Relaxed surfaces of Fe4Ge3As (Pm)

Miller indices refer to the conventional cell with roughly a = 5.5 Å, b = 3.3 Å, c = 6.1 Å, beta = 90.1°. A slab's termination, or an adsorbate's site, needn't be the most stable one. Unless it was free, the lattice is the bulk crystal's, which may come from another functional.

A (101) slab (4 As, 16 Fe and 12 Ge atoms, net moment 0.1 μB), relaxed in r2SCAN with the first 14 atoms held:
32
Lattice="3.3179 0 0 0 8.133 0 0 0 29.5956" pbc="T T F"
Ge 0 7.149 11.752
Fe 0 1.392 12.042
Fe 1.659 5.4 12.008
Fe 0 3.824 13.528
Fe 1.659 7.802 13.454
Ge 1.659 2.037 13.763
As 1.659 5.421 14.359
Ge 0 7.604 15.237
Ge 0 2.784 15.835
Fe 1.659 1.035 16.092
Fe 0 5.159 16.125
Fe 1.659 3.437 17.537
Fe 0 7.592 17.611
Ge 1.659 5.805 17.847
Ge 0 7.806 7.068
Ge 0 3.201 7.546
Fe 1.659 1.382 7.865
Fe 0 5.527 8.089
Fe 1.659 4.02 9.272
Fe 0 0.058 9.468
Ge 1.659 6.407 9.705
As 1.659 1.676 10.265
Ge 0 3.842 11.137
As 1.659 1.057 18.455
Ge 0 3.217 19.319
Ge 0 6.531 19.905
Fe 1.659 4.802 20.154
Fe 0 0.791 20.295
Fe 1.659 7.398 21.519
Fe 0 3.462 21.727
Ge 1.659 1.603 22.015
As 1.659 5.079 22.512

A (11-1) slab (10 As, 40 Fe and 30 Ge atoms), relaxed in r2SCAN with the first 24 atoms held:
80
Lattice="8.1884 0 0 0.5935 10.4798 0 0 0 26.7186" pbc="T T F"
Ge 4.132 1.336 11.148
Ge 8.523 6.576 11.148
Fe 2.462 2.982 11.945
Fe 6.853 8.222 11.945
Fe 7.794 0.043 12.206
Fe 3.996 5.283 12.206
Ge 6.143 1.693 12.999
Ge 2.346 6.933 12.999
Fe 6.527 4.079 13.191
Fe 2.73 9.319 13.191
As 0.682 3.93 13.313
As 5.072 9.17 13.313
Ge 1.397 1.145 13.447
Ge 5.788 6.385 13.447
Fe 3.766 1.021 13.549
Fe 8.157 6.261 13.549
Ge 4.132 3.437 13.716
Ge 8.523 8.677 13.716
Fe 2.462 5.083 14.513
Fe 6.853 10.323 14.513
Fe 7.794 2.144 14.774
Fe 3.996 7.384 14.774
Ge 6.143 3.794 15.567
Ge 2.346 9.034 15.567
As 5.309 4.625 7.368
As 1.512 9.865 7.368
Ge 2.708 2.302 7.81
Ge 7.099 7.542 7.81
Ge 6.301 2.171 7.942
Ge 2.504 7.411 7.942
Fe 3.049 4.859 8.01
Fe 7.44 10.099 8.01
Ge 0.457 3.944 8.158
Ge 4.848 9.184 8.158
Fe 0.385 1.63 8.256
Fe 4.776 6.87 8.256
Fe 4.573 0.873 8.856
Fe 0.776 6.113 8.856
Fe 2.319 0.199 9.198
Fe 6.71 5.438 9.198
Fe 4.292 3.246 9.413
Fe 0.495 8.486 9.413
Ge 2.418 4.74 10.337
Ge 6.809 9.98 10.337
Fe 6.587 1.932 10.52
Fe 2.789 7.172 10.52
As 0.777 1.709 10.661
As 5.168 6.948 10.661
Fe 8.214 4.085 10.881
Fe 4.417 9.325 10.881
Ge 5.799 4.162 11.026
Ge 2.001 9.402 11.026
Fe 2.124 0.942 15.813
Fe 6.515 6.182 15.813
As 4.473 0.891 15.867
As 0.676 6.131 15.867
Ge 1.351 3.296 15.991
Ge 5.742 8.536 15.991
Ge 7.968 0.325 16.304
Fe 3.701 3.191 16.318
Ge 4.17 5.565 16.304
Fe 8.092 8.431 16.318
Fe 6.274 1.889 17.059
Fe 2.477 7.129 17.059
Fe 7.794 4.467 17.275
Fe 3.996 9.707 17.275
Fe 5.634 3.963 18.092
Fe 1.837 9.203 18.092
Ge 1.818 1.034 18.315
Ge 6.209 6.274 18.315
Fe 1.878 3.405 18.378
Fe 6.269 8.645 18.378
Fe 7.259 0.123 18.615
Fe 3.462 5.363 18.615
Ge 4.922 0.524 18.699
Ge 1.124 5.764 18.699
Ge 7.693 2.604 18.923
Ge 3.895 7.844 18.923
As 3.952 2.978 19.387
As 8.343 8.218 19.387

A (10-1) slab (4 As, 16 Fe and 12 Ge atoms, net moment 0.9 μB), relaxed in r2SCAN with the first 14 atoms held:
32
Lattice="3.3179 0 0 0 8.1884 0 0 0 29.4666" pbc="T T F"
Ge 0 2.994 11.834
Fe 1.659 4.786 11.901
Fe 0 0.625 11.995
Fe 1.659 2.255 13.456
Fe 0 6.32 13.516
As 1.659 8.1 13.648
Ge 1.659 4.65 14.285
Ge 0 2.639 15.181
Ge 0 7.384 15.889
Fe 1.659 0.988 15.957
Fe 0 5.016 16.05
Fe 1.659 6.646 17.511
Fe 0 2.522 17.571
As 1.659 4.303 17.704
Ge 0 2.263 7.058
Ge 0 6.959 7.671
Fe 1.659 0.62 7.865
Fe 0 4.587 8.052
Fe 1.659 6.093 9.289
Fe 0 1.926 9.477
As 1.659 3.717 9.637
Ge 1.659 0.215 10.254
Ge 0 6.406 11.1
Ge 1.659 0.89 18.367
Ge 0 7.11 19.173
Ge 0 3.587 19.967
Fe 1.659 5.415 19.982
Fe 0 1.192 20.239
Fe 1.659 2.608 21.546
Fe 0 6.756 21.516
As 1.659 0.306 22.052
Ge 1.659 5.006 22.367

A (011) slab (8 As, 32 Fe and 24 Ge atoms), relaxed in r2SCAN with the first 24 atoms held:
64
Lattice="8.7837 0 0 -1.8066 8.6484 0 0 0 24.7831" pbc="T T F"
Fe 0.035 3.612 10.747
Fe 4.374 3.573 10.737
Fe -0.921 7.897 10.737
Fe 3.524 7.936 10.747
Fe 3.109 0.912 11.118
Fe 7.583 0.993 11.125
Fe 6.597 5.236 11.118
Fe 2.287 5.317 11.125
Ge 5.301 1.499 11.861
Ge 2.299 3.076 11.911
Ge 0.006 5.823 11.861
Ge 5.788 7.4 11.911
As -0.349 2.482 12.872
Ge 5.366 4.053 12.896
As 3.14 6.806 12.872
Ge 0.071 8.377 12.896
Fe 4.077 0.298 13.648
Fe 8.416 0.259 13.638
Fe 3.12 4.584 13.638
Fe 7.566 4.623 13.648
Fe 1.856 1.923 14.019
Fe 6.329 2.004 14.026
Fe 5.344 6.247 14.019
Fe 1.034 6.328 14.026
As 2.168 0.559 6.903
As 5.656 4.883 6.903
Ge 7.877 1.99 7.104
Ge 2.582 6.314 7.104
Fe 1.304 2.562 7.946
Fe 5.689 2.744 7.903
Fe 4.793 6.887 7.946
Fe 0.394 7.068 7.903
Fe 7.772 4.165 8.245
Fe 2.476 8.489 8.245
Fe 0.11 0.02 8.252
Fe 3.599 4.344 8.252
Ge 6.54 0.512 8.83
Ge 1.245 4.836 8.83
Ge 3.537 2.039 8.894
Ge 7.026 6.364 8.894
As 0.921 1.474 10.033
As 4.409 5.798 10.033
Ge 6.621 3.019 10.086
Ge 1.326 7.343 10.086
Ge 4.047 2.535 14.651
Ge 1.021 4.086 14.745
Ge -1.249 6.86 14.651
Ge 4.51 8.41 14.745
Ge 0.653 0.658 15.902
Ge 4.141 4.982 15.902
As 7.173 3.502 15.968
As 1.877 7.826 15.968
Fe 7.152 1.215 16.5
Fe 2.887 1.404 16.482
Fe 1.857 5.539 16.5
Fe 6.376 5.729 16.482
Fe 4.979 2.81 16.845
Fe 0.633 2.903 16.791
Fe -0.316 7.135 16.845
Fe 4.121 7.227 16.791
Ge 2.785 3.551 17.688
Ge 6.274 7.876 17.688
Ge 5.113 0.649 17.798
Ge -0.182 4.973 17.798

A (111) slab (10 As, 40 Fe and 30 Ge atoms), relaxed in r2SCAN with the first 24 atoms held:
80
Lattice="8.133 0 0 -0.5976 10.5227 0 0 0 26.6856" pbc="T T F"
As 5.421 2.747 11.127
As 1.056 8.008 11.127
Fe 3.824 1.056 11.891
Fe 7.592 6.317 11.891
Fe 1.035 4.092 12.22
Fe 4.803 9.353 12.22
Ge 7.604 2.382 12.968
Ge 3.239 7.643 12.968
Fe 3.437 5.214 13.132
Fe 7.204 10.475 13.132
Ge 2.037 0.192 13.327
Ge 2.784 2.846 13.346
Ge 5.805 5.454 13.327
Ge 6.552 8.108 13.346
Fe 5.159 3.072 13.529
Fe 0.794 8.333 13.529
As 5.421 0.655 13.702
As 1.056 5.916 13.702
Fe 7.592 4.225 14.466
Fe 3.227 9.486 14.466
Fe 1.035 1.999 14.795
Fe 4.803 7.261 14.795
Ge 7.604 0.29 15.543
Ge 3.239 5.551 15.543
Ge 3.829 1.013 7.608
Fe 5.458 2.736 7.615
Ge 7.597 6.275 7.608
Fe 1.092 7.997 7.615
Ge 7.418 1.451 7.915
Ge 3.053 6.713 7.915
Ge 2.046 4.399 8.064
Ge 5.813 9.66 8.064
Fe 7.831 3.855 8.17
Fe 3.466 9.117 8.17
As 5.501 4.901 8.431
As 1.135 10.163 8.431
Fe 1.543 2.028 8.461
Fe 5.31 7.289 8.461
Fe 3.785 2.97 9.303
Fe 7.553 8.232 9.303
Fe 5.482 0.958 9.595
Fe 1.117 6.219 9.595
Ge 7.565 4.498 10.422
Ge 3.2 9.76 10.422
Fe 7.767 2.006 10.473
Fe 3.402 7.268 10.473
Ge 2.797 4.876 10.716
Ge 6.565 10.138 10.716
Ge 2.005 2.269 10.842
Ge 5.773 7.53 10.842
Fe 5.152 5.145 10.93
Fe 0.787 10.406 10.93
Fe 3.446 3.138 15.725
Fe 7.214 8.399 15.725
Ge 2.811 0.765 15.854
Ge 6.578 6.026 15.854
Ge 5.795 3.389 15.959
Ge 1.43 8.65 15.959
Fe 5.209 0.971 16.238
Fe 0.844 6.232 16.238
As 1.085 3.783 16.258
As 4.852 9.044 16.258
Fe 7.511 2.1 17.144
Fe 3.146 7.361 17.144
Fe 1.059 0.039 17.39
Fe 4.827 5.3 17.39
Fe 3.212 0.993 18.242
Ge 3.241 3.388 18.189
Fe 6.979 6.255 18.242
Ge 7.009 8.65 18.189
Fe 0.734 4.389 18.508
Fe 4.502 9.65 18.508
Ge 6.498 3.881 18.596
Ge 2.133 9.142 18.596
Ge 5.401 1.595 18.852
Ge 1.036 6.856 18.852
Fe 7.404 0.352 18.953
Fe 3.039 5.614 18.953
As 1.065 1.915 19.127
As 4.833 7.176 19.127
